Relaxed crystal structures

CuMgGaTe3 (Cm), relaxed in r2SCAN+rVV10:
{"group": "Cm", "cell": {"a": 14.409, "b": 4.331, "c": 6.175, "beta": 115.35}, "sites": [["Cu", "2a", 0, 0, 0], ["Mg", "2a", 0.3326, 0, 0.321], ["Ga", "2a", 0.6598, 0, 0.6349], ["Te", "2a", 0.1533, 0, 0.8873], ["Te", "2a", 0.5025, 0, 0.2211], ["Te", "2a", 0.8349, 0, 0.6011]]}

CaCuInTe3 (Cm), relaxed in r2SCAN+rVV10:
{"group": "Cm", "cell": {"a": 15.251, "b": 4.515, "c": 6.528, "beta": 114.88}, "sites": [["Cu", "2a", 0, 0, 0], ["Ca", "2a", 0.3335, 0, 0.3088], ["In", "2a", 0.6584, 0, 0.6249], ["Te", "2a", 0.142, 0, 0.8746], ["Te", "2a", 0.5083, 0, 0.1964], ["Te", "2a", 0.8419, 0, 0.6253]]}

CaCuInTe3 (P1), relaxed in r2SCAN+rVV10:
{"group": "P1", "cell": {"a": 7.711, "b": 4.23, "c": 6.734, "alpha": 100.62, "beta": 117.98, "gamma": 69.15}, "sites": [["Cu", "1a", 0, 0, 0], ["Ca", "1a", 0.6888, 0.2926, 0.2718], ["In", "1a", 0.3335, 0.3111, 0.6451], ["Te", "1a", 0.3249, 0.8901, 0.936], ["Te", "1a", 0.0054, 0.5548, 0.2342], ["Te", "1a", 0.6995, -0.0809, 0.6305]]}

AgMgAlTe3 (Cm), relaxed in r2SCAN+rVV10:
{"group": "Cm", "cell": {"a": 14.791, "b": 4.407, "c": 6.408, "beta": 115.79}, "sites": [["Ag", "2a", 0, 0, 0], ["Mg", "2a", 0.3287, 0, 0.3294], ["Al", "2a", 0.66, 0, 0.6436], ["Te", "2a", 0.1629, 0, 0.8893], ["Te", "2a", 0.4998, 0, 0.2601], ["Te", "2a", 0.8236, 0, 0.5846]]}
